Relaxed structures from a DFT study of N at the Σ9 (114)[1-10] symmetric tilt grain boundary in bcc Mo

They can include metastable forms and reference structures, such as a clean host or a free molecule. Learned potentials proposed many of the starting structures, and made any amorphous part.

A periodic cell (143 Mo and 1 N atoms), relaxed in r2SCAN with the first 20 atoms held:
144
Lattice="8.9117 0 0 0 9.4523 0 0 0 27.2938" pbc="T T T"
Mo 1.114 3.699 0.082
Mo 5.57 3.699 0.082
Mo 3.342 8.425 0.082
Mo 7.798 8.425 0.082
Mo 1.114 1.07 0.304
Mo 5.57 1.07 0.304
Mo 3.342 5.796 0.304
Mo 7.798 5.796 0.304
Mo 3.342 3.192 1.466
Mo 7.798 3.192 1.466
Mo 1.114 7.918 1.466
Mo 5.57 7.918 1.466
Mo 3.342 0.528 25.355
Mo 7.798 0.528 25.355
Mo 1.114 5.255 25.355
Mo 5.57 5.255 25.355
Mo 3.342 3.078 26.033
Mo 7.798 3.078 26.033
Mo 1.114 7.804 26.033
Mo 5.57 7.804 26.033
Mo 3.341 0.625 2.101
Mo 7.797 0.625 2.102
Mo 1.114 5.35 2.1
Mo 5.569 5.351 2.098
Mo 1.115 2.662 2.878
Mo 5.571 2.664 2.877
Mo 3.341 7.389 2.873
Mo 7.798 7.389 2.874
Mo 1.113 0.061 3.575
Mo 5.569 0.062 3.572
Mo 3.341 4.788 3.571
Mo 7.798 4.788 3.571
Mo 3.339 2.131 4.368
Mo 7.797 2.131 4.368
Mo 1.113 6.861 4.369
Mo 5.569 6.859 4.365
Mo 1.112 4.255 5.071
Mo 5.568 4.255 5.069
Mo 3.341 8.982 5.073
Mo 7.797 8.982 5.075
Mo 5.568 1.623 5.843
Mo 3.338 6.354 5.836
Mo 7.799 6.354 5.839
Mo 1.111 1.62 5.854
Mo 3.34 3.736 6.553
Mo 7.795 3.738 6.553
Mo 1.111 8.464 6.564
Mo 5.567 8.465 6.557
Mo 1.11 5.821 7.346
Mo 5.567 5.824 7.343
Mo 3.335 1.091 7.353
Mo 7.797 1.091 7.356
Mo 1.109 3.205 8.063
Mo 5.566 3.203 8.053
Mo 3.337 7.935 8.06
Mo 7.795 7.94 8.072
Mo 5.566 0.579 8.82
Mo 3.334 5.307 8.806
Mo 7.796 5.309 8.809
Mo 1.107 0.563 8.865
Mo 3.33 2.688 9.538
Mo 7.796 2.692 9.53
Mo 1.115 7.438 9.548
Mo 5.567 7.424 9.522
Mo 3.326 0.041 10.337
Mo 1.108 4.771 10.305
Mo 5.566 4.766 10.296
Mo 7.809 0.041 10.361
Mo 5.561 2.163 11.023
Mo 3.319 6.91 11.029
Mo 7.818 6.916 11.038
Mo 1.081 2.173 11.062
Mo 3.329 4.163 11.711
Mo 7.795 4.191 11.73
Mo 5.573 8.916 11.748
Mo 1.125 9.019 12.11
Mo 3.231 1.606 12.437
Mo 7.811 1.668 12.434
Mo 5.568 6.327 12.378
Mo 1.118 6.375 12.407
Mo 5.561 1.062 13.736
Mo 3.314 5.653 13.731
Mo 7.811 5.716 13.733
N 2.183 0.266 13.752
Mo 1.086 3.641 13.792
Mo 3.615 8.29 13.752
Mo 7.787 8.445 13.876
Mo 5.543 3.691 14.005
Mo 7.839 1.532 15.05
Mo 3.235 1.535 15.077
Mo 1.12 6.29 15.1
Mo 5.563 6.269 15.1
Mo 1.127 8.932 15.383
Mo 7.799 4.107 15.715
Mo 5.577 8.861 15.729
Mo 3.334 4.101 15.757
Mo 1.089 2.098 16.45
Mo 5.568 2.077 16.482
Mo 3.325 6.836 16.47
Mo 7.819 6.833 16.459
Mo 7.816 9.41 17.147
Mo 1.109 4.691 17.19
Mo 5.573 4.683 17.186
Mo 3.336 9.413 17.171
Mo 3.336 2.608 17.965
Mo 7.799 2.605 17.962
Mo 5.573 7.337 17.98
Mo 1.118 7.351 17.957
Mo 1.114 0.472 18.636
Mo 5.571 0.489 18.677
Mo 3.339 5.216 18.682
Mo 7.804 5.214 18.674
Mo 1.114 3.111 19.435
Mo 5.571 3.112 19.438
Mo 3.342 7.84 19.436
Mo 7.8 7.844 19.424
Mo 7.802 0.999 20.146
Mo 3.341 1 20.151
Mo 1.114 5.727 20.156
Mo 5.572 5.73 20.155
Mo 7.799 3.643 20.948
Mo 1.115 8.367 20.944
Mo 3.344 3.641 20.951
Mo 5.572 8.371 20.95
Mo 1.114 1.522 21.646
Mo 5.572 1.526 21.657
Mo 3.343 6.255 21.66
Mo 7.8 6.254 21.658
Mo 1.115 4.15 22.415
Mo 5.571 4.149 22.417
Mo 3.343 8.878 22.413
Mo 7.799 8.876 22.411
Mo 3.341 2.025 23.137
Mo 7.8 2.025 23.136
Mo 1.115 6.755 23.134
Mo 5.571 6.754 23.136
Mo 3.342 4.685 23.928
Mo 7.801 4.685 23.926
Mo 1.115 9.41 23.925
Mo 5.571 9.411 23.928
Mo 1.115 2.559 24.635
Mo 5.572 2.561 24.638
Mo 3.342 7.287 24.639
Mo 7.799 7.286 24.639

A slab (144 Mo and 1 N atoms), relaxed in r2SCAN with the first 20 atoms held:
145
Lattice="8.9117 0 0 0 9.4523 0 0 0 38.85" pbc="T T F"
Mo 3.34 0.533 18.124
Mo 7.796 0.533 18.124
Mo 1.112 5.259 18.124
Mo 5.568 5.259 18.124
Mo 3.34 3.082 18.81
Mo 7.796 3.082 18.81
Mo 1.112 7.808 18.81
Mo 5.568 7.808 18.81
Mo 1.112 3.729 20.151
Mo 5.568 3.729 20.151
Mo 3.34 8.455 20.151
Mo 7.796 8.455 20.151
Mo 1.112 1.107 20.379
Mo 5.568 1.107 20.379
Mo 3.34 5.833 20.379
Mo 7.796 5.833 20.379
Mo 3.34 3.213 21.536
Mo 7.796 3.213 21.536
Mo 1.112 7.939 21.536
Mo 5.568 7.939 21.536
N 3.339 0.492 5.992
Mo 1.334 0.974 6.434
Mo 5.346 0.974 6.435
Mo 3.342 5.763 6.487
Mo 7.798 5.802 6.504
Mo 1.096 3.464 7.137
Mo 5.582 3.463 7.137
Mo 3.341 8.239 7.065
Mo 7.796 8.313 7.113
Mo 7.796 1.481 7.723
Mo 1.116 6.225 7.753
Mo 5.564 6.223 7.753
Mo 3.338 1.553 7.862
Mo 7.796 4.135 8.433
Mo 3.341 4.169 8.472
Mo 1.115 8.848 8.46
Mo 5.564 8.848 8.46
Mo 1.084 2.07 9.269
Mo 5.596 2.07 9.269
Mo 3.34 6.777 9.309
Mo 7.796 6.803 9.28
Mo 1.101 4.679 9.997
Mo 5.578 4.678 9.997
Mo 3.339 9.389 10.002
Mo 7.795 9.406 10.003
Mo 7.797 2.564 10.749
Mo 1.111 7.284 10.749
Mo 5.569 7.284 10.749
Mo 3.34 2.571 10.763
Mo 1.108 0.447 11.473
Mo 5.573 0.447 11.474
Mo 3.34 5.178 11.476
Mo 7.796 5.176 11.465
Mo 1.113 3.082 12.241
Mo 5.568 3.082 12.241
Mo 7.796 7.81 12.244
Mo 3.34 7.807 12.259
Mo 3.34 0.983 12.96
Mo 7.796 0.987 12.959
Mo 1.111 5.712 12.96
Mo 5.569 5.712 12.96
Mo 3.34 3.624 13.732
Mo 7.796 3.622 13.726
Mo 1.111 8.35 13.722
Mo 5.569 8.35 13.722
Mo 1.114 1.512 14.448
Mo 5.567 1.512 14.448
Mo 3.34 6.239 14.447
Mo 7.796 6.238 14.446
Mo 1.112 4.137 15.203
Mo 5.57 4.136 15.202
Mo 3.341 8.864 15.208
Mo 7.796 8.865 15.204
Mo 3.341 2.017 15.925
Mo 7.797 2.017 15.925
Mo 1.112 6.742 15.927
Mo 5.57 6.742 15.927
Mo 3.341 4.674 16.707
Mo 7.797 4.674 16.704
Mo 1.113 9.4 16.701
Mo 5.569 9.4 16.701
Mo 1.113 2.554 17.426
Mo 5.57 2.554 17.425
Mo 3.341 7.282 17.423
Mo 7.798 7.28 17.423
Mo 3.34 0.647 22.167
Mo 7.796 0.647 22.167
Mo 1.112 5.373 22.167
Mo 5.568 5.373 22.167
Mo 1.113 2.684 22.932
Mo 5.569 2.684 22.932
Mo 3.341 7.41 22.931
Mo 7.797 7.41 22.931
Mo 1.113 0.084 23.63
Mo 5.569 0.084 23.63
Mo 3.341 4.81 23.63
Mo 7.797 4.81 23.63
Mo 3.34 2.155 24.424
Mo 7.796 2.155 24.423
Mo 1.112 6.881 24.424
Mo 5.568 6.881 24.424
Mo 1.112 4.278 25.135
Mo 5.568 4.278 25.135
Mo 3.34 9.004 25.135
Mo 7.796 9.004 25.135
Mo 1.112 1.646 25.885
Mo 5.568 1.646 25.885
Mo 3.34 6.372 25.885
Mo 7.796 6.372 25.885
Mo 3.34 3.756 26.596
Mo 7.796 3.756 26.596
Mo 1.112 8.482 26.596
Mo 5.568 8.482 26.596
Mo 3.34 1.113 27.388
Mo 7.796 1.113 27.388
Mo 1.112 5.839 27.388
Mo 5.568 5.839 27.388
Mo 1.111 3.229 28.105
Mo 5.567 3.229 28.105
Mo 3.339 7.955 28.105
Mo 7.795 7.955 28.105
Mo 1.111 0.617 28.848
Mo 5.566 0.617 28.848
Mo 3.338 5.343 28.848
Mo 7.794 5.343 28.848
Mo 3.34 2.735 29.562
Mo 7.796 2.735 29.562
Mo 1.112 7.461 29.562
Mo 5.568 7.461 29.562
Mo 3.34 0.069 30.402
Mo 7.796 0.069 30.402
Mo 1.112 4.795 30.402
Mo 5.568 4.795 30.402
Mo 1.112 2.155 31.094
Mo 5.567 2.155 31.094
Mo 3.34 6.881 31.094
Mo 7.795 6.881 31.094
Mo 3.338 4.172 31.713
Mo 7.794 4.172 31.713
Mo 1.111 8.898 31.713
Mo 5.566 8.898 31.713
Mo 3.34 1.713 32.356
Mo 7.796 1.713 32.356
Mo 1.112 6.44 32.356
Mo 5.568 6.439 32.356

A slab (143 Mo and 1 N atoms), relaxed in r2SCAN with the first 20 atoms held:
144
Lattice="8.9117 0 0 0 9.4523 0 0 0 38.85" pbc="T T F"
Mo 3.34 0.533 18.124
Mo 7.796 0.533 18.124
Mo 1.112 5.259 18.124
Mo 5.568 5.259 18.124
Mo 3.34 3.082 18.81
Mo 7.796 3.082 18.81
Mo 1.112 7.808 18.81
Mo 5.568 7.808 18.81
Mo 1.112 3.729 20.151
Mo 5.568 3.729 20.151
Mo 3.34 8.455 20.151
Mo 7.796 8.455 20.151
Mo 1.112 1.107 20.379
Mo 5.568 1.107 20.379
Mo 3.34 5.833 20.379
Mo 7.796 5.833 20.379
Mo 3.34 3.213 21.536
Mo 7.796 3.213 21.536
Mo 1.112 7.939 21.536
Mo 5.568 7.939 21.536
Mo 1.112 1.049 6.496
Mo 5.568 1.049 6.496
Mo 3.34 5.776 6.496
Mo 7.795 5.776 6.496
Mo 1.11 3.508 7.136
Mo 5.566 3.508 7.136
Mo 3.338 8.234 7.136
Mo 7.794 8.234 7.136
Mo 3.338 1.495 7.759
Mo 7.794 1.495 7.759
Mo 1.11 6.221 7.759
Mo 5.566 6.221 7.759
Mo 3.339 4.136 8.453
Mo 7.795 4.136 8.453
Mo 1.111 8.862 8.453
Mo 5.567 8.862 8.453
Mo 1.111 2.075 9.286
Mo 5.567 2.075 9.286
Mo 3.339 6.801 9.286
Mo 7.795 6.801 9.286
Mo 1.11 4.682 10.005
Mo 5.566 4.682 10.005
Mo 3.338 9.408 10.005
Mo 7.794 9.408 10.005
Mo 3.339 2.569 10.749
Mo 7.795 2.569 10.749
Mo 1.111 7.296 10.749
Mo 5.567 7.295 10.749
Mo 1.111 0.455 11.473
Mo 5.567 0.455 11.473
Mo 3.339 5.181 11.473
Mo 7.795 5.181 11.473
Mo 1.111 3.088 12.247
Mo 5.567 3.088 12.247
Mo 3.339 7.815 12.247
Mo 7.795 7.815 12.247
Mo 3.339 0.99 12.961
Mo 7.795 0.99 12.961
Mo 1.111 5.716 12.961
Mo 5.567 5.716 12.961
Mo 3.339 3.628 13.723
Mo 7.795 3.628 13.724
Mo 1.111 8.354 13.724
Mo 5.567 8.354 13.724
Mo 1.112 1.516 14.447
Mo 5.567 1.516 14.447
Mo 3.34 6.242 14.447
Mo 7.795 6.242 14.447
Mo 1.112 4.141 15.204
Mo 5.568 4.141 15.204
Mo 3.34 8.867 15.204
Mo 7.796 8.867 15.204
Mo 3.341 2.019 15.926
Mo 7.796 2.019 15.926
Mo 1.113 6.745 15.926
Mo 5.569 6.746 15.926
Mo 3.341 4.676 16.702
Mo 7.797 4.676 16.703
Mo 1.113 9.402 16.703
Mo 5.569 9.402 16.703
Mo 1.113 2.556 17.424
Mo 5.569 2.556 17.424
Mo 3.341 7.282 17.424
Mo 7.797 7.282 17.424
Mo 3.34 0.647 22.168
Mo 7.796 0.646 22.171
Mo 1.112 5.374 22.163
Mo 5.569 5.374 22.164
Mo 1.113 2.683 22.933
Mo 5.568 2.683 22.933
Mo 3.341 7.411 22.928
Mo 7.797 7.409 22.933
Mo 1.113 0.082 23.631
Mo 5.568 0.082 23.631
Mo 3.34 4.813 23.63
Mo 7.796 4.81 23.629
Mo 3.339 2.153 24.423
Mo 7.795 2.153 24.423
Mo 1.11 6.883 24.424
Mo 5.568 6.883 24.424
Mo 1.108 4.279 25.13
Mo 5.57 4.279 25.131
Mo 3.339 9.001 25.139
Mo 7.795 9.004 25.141
Mo 1.109 1.643 25.888
Mo 5.569 1.643 25.888
Mo 3.338 6.373 25.873
Mo 7.795 6.374 25.886
Mo 3.339 3.761 26.581
Mo 7.795 3.754 26.6
Mo 1.113 8.48 26.606
Mo 5.563 8.479 26.605
Mo 3.338 1.098 27.385
Mo 7.794 1.112 27.394
Mo 1.112 5.843 27.383
Mo 5.564 5.844 27.383
Mo 1.102 3.231 28.09
Mo 5.574 3.23 28.091
Mo 3.337 7.977 28.129
Mo 7.794 7.954 28.109
Mo 7.793 5.338 28.849
Mo 3.337 5.367 28.832
Mo 1.111 0.629 28.879
Mo 5.563 0.629 28.878
Mo 3.338 2.755 29.453
Mo 7.794 2.72 29.578
Mo 1.113 7.464 29.577
Mo 5.562 7.464 29.576
Mo 7.793 0.072 30.396
Mo 1.124 4.779 30.39
Mo 5.552 4.778 30.391
Mo 3.337 0.107 30.507
Mo 1.178 2.114 31.113
Mo 5.496 2.115 31.113
Mo 3.338 6.867 31.102
Mo 7.793 6.851 31.093
N 3.337 2.056 31.465
Mo 3.337 4.125 31.646
Mo 7.793 4.138 31.702
Mo 1.042 8.82 31.721
Mo 5.631 8.82 31.72
Mo 7.791 1.686 32.344
Mo 1.121 6.36 32.354
Mo 5.555 6.361 32.354

A slab (143 Mo and 1 N atoms), relaxed in r2SCAN with the first 20 atoms held:
144
Lattice="8.9117 0 0 0 9.4523 0 0 0 38.85" pbc="T T F"
Mo 3.34 0.533 18.124
Mo 7.796 0.533 18.124
Mo 1.112 5.259 18.124
Mo 5.568 5.259 18.124
Mo 3.34 3.082 18.81
Mo 7.796 3.082 18.81
Mo 1.112 7.808 18.81
Mo 5.568 7.808 18.81
Mo 1.112 3.729 20.151
Mo 5.568 3.729 20.151
Mo 3.34 8.455 20.151
Mo 7.796 8.455 20.151
Mo 1.112 1.107 20.379
Mo 5.568 1.107 20.379
Mo 3.34 5.833 20.379
Mo 7.796 5.833 20.379
Mo 3.34 3.213 21.536
Mo 7.796 3.213 21.536
Mo 1.112 7.939 21.536
Mo 5.568 7.939 21.536
Mo 1.112 1.049 6.496
Mo 5.567 1.049 6.496
Mo 3.34 5.776 6.496
Mo 7.795 5.775 6.496
Mo 1.11 3.508 7.136
Mo 5.566 3.508 7.136
Mo 3.338 8.234 7.136
Mo 7.794 8.234 7.136
Mo 3.338 1.495 7.759
Mo 7.794 1.495 7.759
Mo 1.11 6.221 7.759
Mo 5.566 6.221 7.759
Mo 3.339 4.136 8.453
Mo 7.795 4.136 8.453
Mo 1.111 8.862 8.453
Mo 5.567 8.862 8.453
Mo 1.111 2.075 9.286
Mo 5.567 2.075 9.286
Mo 3.339 6.801 9.286
Mo 7.795 6.801 9.286
Mo 1.11 4.682 10.005
Mo 5.566 4.682 10.005
Mo 3.338 9.408 10.005
Mo 7.794 9.408 10.005
Mo 3.339 2.569 10.749
Mo 7.795 2.569 10.749
Mo 1.111 7.295 10.749
Mo 5.567 7.295 10.749
Mo 1.111 0.455 11.473
Mo 5.567 0.455 11.473
Mo 3.339 5.181 11.473
Mo 7.795 5.181 11.473
Mo 1.111 3.088 12.248
Mo 5.567 3.088 12.247
Mo 3.339 7.814 12.248
Mo 7.795 7.814 12.248
Mo 3.339 0.99 12.961
Mo 7.795 0.99 12.961
Mo 1.111 5.716 12.961
Mo 5.567 5.716 12.961
Mo 3.339 3.628 13.724
Mo 7.795 3.627 13.724
Mo 1.111 8.354 13.723
Mo 5.567 8.354 13.724
Mo 1.112 1.516 14.448
Mo 5.567 1.516 14.447
Mo 3.34 6.242 14.447
Mo 7.795 6.242 14.447
Mo 1.113 4.14 15.204
Mo 5.568 4.141 15.204
Mo 3.34 8.867 15.204
Mo 7.796 8.867 15.204
Mo 3.341 2.019 15.926
Mo 7.796 2.019 15.926
Mo 1.113 6.745 15.926
Mo 5.568 6.745 15.926
Mo 3.341 4.676 16.703
Mo 7.797 4.676 16.702
Mo 1.113 9.402 16.703
Mo 5.569 9.402 16.703
Mo 1.113 2.556 17.425
Mo 5.569 2.556 17.425
Mo 3.341 7.282 17.423
Mo 7.797 7.282 17.423
Mo 3.339 0.65 22.169
Mo 7.795 0.649 22.171
Mo 1.11 5.376 22.155
Mo 5.569 5.375 22.157
Mo 1.111 2.688 22.936
Mo 5.569 2.687 22.933
Mo 3.341 7.41 22.929
Mo 7.795 7.412 22.924
Mo 1.111 0.086 23.627
Mo 5.569 0.085 23.628
Mo 3.34 4.808 23.638
Mo 7.795 4.812 23.64
Mo 3.337 2.153 24.423
Mo 7.795 2.154 24.424
Mo 1.112 6.883 24.424
Mo 5.565 6.883 24.422
Mo 1.113 4.278 25.121
Mo 5.565 4.281 25.123
Mo 3.338 9.008 25.132
Mo 7.795 9.003 25.142
Mo 1.112 1.648 25.889
Mo 5.564 1.651 25.882
Mo 3.336 6.375 25.885
Mo 7.796 6.374 25.87
Mo 7.797 3.748 26.618
Mo 3.335 3.753 26.618
Mo 1.107 8.488 26.593
Mo 5.571 8.487 26.596
Mo 3.336 1.117 27.391
Mo 7.797 1.12 27.399
Mo 1.105 5.845 27.387
Mo 5.571 5.844 27.385
Mo 1.104 3.237 28.094
Mo 5.577 3.239 28.075
Mo 3.335 7.946 28.087
Mo 7.797 7.963 28.128
Mo 5.573 0.628 28.838
Mo 7.788 5.358 28.832
Mo 1.104 0.623 28.876
Mo 3.342 5.335 28.857
Mo 1.113 7.434 29.537
Mo 3.344 2.723 29.609
Mo 7.783 2.718 29.64
Mo 5.568 7.465 29.554
Mo 3.353 0.048 30.348
Mo 7.806 0.031 30.381
Mo 1.103 4.82 30.402
Mo 5.565 4.816 30.399
Mo 5.581 2.12 31.005
Mo 1.095 2.197 31.05
Mo 3.317 6.901 31.083
Mo 7.82 6.872 31.119
Mo 7.756 4.279 31.628
Mo 3.376 4.141 31.713
Mo 5.555 8.947 31.695
Mo 1.139 8.973 31.785
Mo 5.513 6.477 32.341
Mo 3.33 1.603 32.404
Mo 1.146 6.441 32.365
N 1.514 1.127 32.82

A slab (144 Mo and 1 N atoms), relaxed in r2SCAN with the first 20 atoms held:
145
Lattice="8.9117 0 0 0 9.4523 0 0 0 38.85" pbc="T T F"
Mo 3.34 0.533 18.124
Mo 7.796 0.533 18.124
Mo 1.112 5.259 18.124
Mo 5.568 5.259 18.124
Mo 3.34 3.082 18.81
Mo 7.796 3.082 18.81
Mo 1.112 7.808 18.81
Mo 5.568 7.808 18.81
Mo 1.112 3.729 20.151
Mo 5.568 3.729 20.151
Mo 3.34 8.455 20.151
Mo 7.796 8.455 20.151
Mo 1.112 1.107 20.379
Mo 5.568 1.107 20.379
Mo 3.34 5.833 20.379
Mo 7.796 5.833 20.379
Mo 3.34 3.213 21.536
Mo 7.796 3.213 21.536
Mo 1.112 7.939 21.536
Mo 5.568 7.939 21.536
Mo 5.452 0.949 6.472
Mo 1.226 0.95 6.472
Mo 7.794 5.592 6.539
Mo 3.339 5.687 6.484
N 7.794 3.493 6.61
Mo 0.971 3.471 7.072
Mo 5.705 3.471 7.074
Mo 3.338 8.208 7.133
Mo 7.794 8.304 7.129
Mo 3.338 1.508 7.747
Mo 7.793 1.497 7.669
Mo 1.122 6.21 7.753
Mo 5.553 6.209 7.755
Mo 3.338 4.146 8.447
Mo 1.107 8.865 8.454
Mo 5.57 8.866 8.454
Mo 7.795 4.192 8.639
Mo 1.101 2.075 9.262
Mo 5.575 2.075 9.262
Mo 3.338 6.808 9.275
Mo 7.794 6.823 9.266
Mo 1.127 4.679 10.008
Mo 5.548 4.68 10.007
Mo 3.337 9.405 10
Mo 7.794 9.424 9.999
Mo 3.338 2.564 10.742
Mo 1.111 7.294 10.744
Mo 5.566 7.294 10.746
Mo 7.794 2.55 10.762
Mo 1.113 0.45 11.47
Mo 5.565 0.451 11.471
Mo 3.339 5.183 11.483
Mo 7.795 5.196 11.502
Mo 1.113 3.088 12.244
Mo 5.565 3.087 12.244
Mo 3.339 7.811 12.248
Mo 7.794 7.819 12.245
Mo 3.339 0.993 12.954
Mo 7.795 0.997 12.962
Mo 1.114 5.717 12.96
Mo 5.563 5.716 12.959
Mo 3.339 3.626 13.726
Mo 7.795 3.626 13.729
Mo 1.111 8.356 13.722
Mo 5.568 8.356 13.723
Mo 1.112 1.515 14.446
Mo 5.566 1.515 14.446
Mo 3.34 6.245 14.455
Mo 7.795 6.247 14.457
Mo 1.112 4.14 15.205
Mo 5.569 4.139 15.205
Mo 3.34 8.864 15.203
Mo 7.795 8.866 15.205
Mo 3.34 2.017 15.926
Mo 7.796 2.018 15.929
Mo 1.113 6.744 15.925
Mo 5.568 6.744 15.924
Mo 3.341 4.674 16.703
Mo 7.797 4.675 16.703
Mo 1.114 9.399 16.703
Mo 5.568 9.4 16.703
Mo 1.113 2.554 17.424
Mo 5.569 2.554 17.424
Mo 3.341 7.282 17.428
Mo 7.797 7.281 17.429
Mo 3.34 0.647 22.167
Mo 7.796 0.647 22.167
Mo 1.112 5.373 22.167
Mo 5.568 5.373 22.167
Mo 1.113 2.684 22.931
Mo 5.569 2.684 22.931
Mo 3.341 7.41 22.932
Mo 7.797 7.41 22.932
Mo 1.113 0.084 23.63
Mo 5.568 0.084 23.63
Mo 3.341 4.81 23.63
Mo 7.796 4.81 23.63
Mo 3.339 2.155 24.424
Mo 7.795 2.155 24.424
Mo 1.111 6.881 24.424
Mo 5.567 6.881 24.424
Mo 1.111 4.278 25.135
Mo 5.567 4.278 25.135
Mo 3.339 9.004 25.135
Mo 7.795 9.004 25.135
Mo 1.111 1.647 25.885
Mo 5.567 1.647 25.885
Mo 3.339 6.373 25.885
Mo 7.795 6.373 25.885
Mo 3.339 3.756 26.597
Mo 7.795 3.756 26.597
Mo 1.111 8.483 26.596
Mo 5.567 8.483 26.597
Mo 3.339 1.114 27.388
Mo 7.794 1.114 27.388
Mo 1.111 5.84 27.388
Mo 5.567 5.84 27.388
Mo 1.11 3.23 28.105
Mo 5.566 3.23 28.105
Mo 3.338 7.956 28.105
Mo 7.794 7.956 28.105
Mo 1.109 0.617 28.848
Mo 5.565 0.617 28.848
Mo 3.337 5.343 28.848
Mo 7.793 5.343 28.848
Mo 3.339 2.736 29.562
Mo 7.794 2.736 29.562
Mo 1.111 7.462 29.562
Mo 5.566 7.462 29.562
Mo 3.338 0.07 30.402
Mo 7.794 0.07 30.402
Mo 1.111 4.796 30.402
Mo 5.566 4.796 30.402
Mo 1.11 2.155 31.094
Mo 5.566 2.155 31.094
Mo 3.338 6.881 31.094
Mo 7.794 6.881 31.094
Mo 3.337 4.173 31.713
Mo 7.793 4.173 31.713
Mo 1.109 8.899 31.713
Mo 5.565 8.899 31.713
Mo 3.338 1.714 32.356
Mo 7.794 1.714 32.356
Mo 1.11 6.44 32.356
Mo 5.566 6.44 32.356

A slab (144 Mo and 1 N atoms), relaxed in r2SCAN with the first 20 atoms held:
145
Lattice="8.9117 0 0 0 9.4523 0 0 0 38.85" pbc="T T F"
Mo 3.34 0.533 18.124
Mo 7.796 0.533 18.124
Mo 1.112 5.259 18.124
Mo 5.568 5.259 18.124
Mo 3.34 3.082 18.81
Mo 7.796 3.082 18.81
Mo 1.112 7.808 18.81
Mo 5.568 7.808 18.81
Mo 1.112 3.729 20.151
Mo 5.568 3.729 20.151
Mo 3.34 8.455 20.151
Mo 7.796 8.455 20.151
Mo 1.112 1.107 20.379
Mo 5.568 1.107 20.379
Mo 3.34 5.833 20.379
Mo 7.796 5.833 20.379
Mo 3.34 3.213 21.536
Mo 7.796 3.213 21.536
Mo 1.112 7.939 21.536
Mo 5.568 7.939 21.536
Mo 1.112 1.05 6.496
Mo 5.567 1.05 6.496
Mo 3.34 5.776 6.496
Mo 7.795 5.776 6.496
Mo 1.11 3.508 7.136
Mo 5.566 3.508 7.136
Mo 3.338 8.234 7.136
Mo 7.794 8.234 7.136
Mo 3.338 1.495 7.759
Mo 7.794 1.495 7.759
Mo 1.11 6.222 7.759
Mo 5.566 6.222 7.759
Mo 3.339 4.136 8.453
Mo 7.795 4.136 8.453
Mo 1.111 8.862 8.453
Mo 5.567 8.862 8.453
Mo 1.111 2.075 9.286
Mo 5.567 2.075 9.286
Mo 3.339 6.801 9.286
Mo 7.795 6.801 9.286
Mo 1.11 4.682 10.005
Mo 5.566 4.682 10.005
Mo 3.338 9.409 10.005
Mo 7.794 9.409 10.005
Mo 3.339 2.569 10.749
Mo 7.795 2.569 10.749
Mo 1.111 7.296 10.749
Mo 5.567 7.296 10.749
Mo 1.111 0.455 11.473
Mo 5.567 0.455 11.473
Mo 3.339 5.181 11.473
Mo 7.795 5.181 11.473
Mo 1.111 3.088 12.248
Mo 5.567 3.088 12.248
Mo 3.339 7.815 12.247
Mo 7.795 7.815 12.247
Mo 3.339 0.99 12.961
Mo 7.795 0.99 12.961
Mo 1.111 5.716 12.961
Mo 5.567 5.716 12.961
Mo 3.339 3.628 13.724
Mo 7.795 3.628 13.723
Mo 1.111 8.354 13.724
Mo 5.567 8.354 13.724
Mo 1.112 1.516 14.447
Mo 5.567 1.516 14.447
Mo 3.34 6.242 14.447
Mo 7.795 6.242 14.447
Mo 1.113 4.141 15.204
Mo 5.568 4.141 15.204
Mo 3.34 8.867 15.204
Mo 7.796 8.867 15.204
Mo 3.341 2.019 15.926
Mo 7.796 2.019 15.926
Mo 1.113 6.745 15.926
Mo 5.568 6.745 15.926
Mo 3.341 4.676 16.703
Mo 7.797 4.676 16.703
Mo 1.113 9.402 16.703
Mo 5.569 9.402 16.703
Mo 1.113 2.556 17.425
Mo 5.569 2.556 17.425
Mo 3.341 7.282 17.424
Mo 7.797 7.282 17.424
Mo 3.34 0.65 22.165
Mo 7.796 0.65 22.166
Mo 1.113 5.373 22.166
Mo 5.568 5.373 22.167
Mo 1.112 2.687 22.935
Mo 5.57 2.688 22.935
Mo 3.341 7.41 22.93
Mo 7.797 7.411 22.929
Mo 1.113 0.086 23.627
Mo 5.568 0.085 23.628
Mo 3.341 4.811 23.633
Mo 7.796 4.813 23.634
Mo 3.339 2.156 24.422
Mo 7.795 2.158 24.425
Mo 1.11 6.883 24.424
Mo 5.569 6.884 24.423
Mo 1.111 4.278 25.136
Mo 5.568 4.278 25.136
Mo 3.339 9.008 25.131
Mo 7.795 9.006 25.134
Mo 1.111 1.651 25.889
Mo 5.567 1.651 25.889
Mo 3.339 6.375 25.883
Mo 7.795 6.368 25.882
Mo 3.339 3.76 26.605
Mo 7.795 3.757 26.605
Mo 1.11 8.484 26.592
Mo 5.568 8.484 26.592
Mo 3.339 1.122 27.385
Mo 7.794 1.124 27.384
Mo 1.107 5.842 27.39
Mo 5.571 5.842 27.39
Mo 1.102 3.233 28.112
Mo 5.575 3.234 28.113
Mo 3.338 7.959 28.101
Mo 7.794 7.967 28.104
Mo 3.337 5.343 28.831
Mo 1.117 0.629 28.856
Mo 5.558 0.63 28.856
Mo 7.794 5.336 28.865
Mo 3.339 2.739 29.566
Mo 7.795 2.718 29.613
Mo 1.121 7.456 29.559
Mo 5.556 7.455 29.56
Mo 7.793 0.007 30.332
Mo 3.338 0.074 30.387
Mo 1.123 4.816 30.398
Mo 5.554 4.818 30.399
Mo 1.097 2.138 31.08
Mo 5.577 2.139 31.081
Mo 3.338 6.887 31.094
Mo 7.795 6.928 31.085
Mo 3.336 4.16 31.69
Mo 1.091 8.924 31.71
Mo 5.585 8.922 31.709
Mo 7.793 4.314 31.874
Mo 3.337 1.685 32.334
Mo 7.792 1.559 32.438
Mo 5.559 6.447 32.355
Mo 1.117 6.451 32.354
N 7.772 3.221 33.347
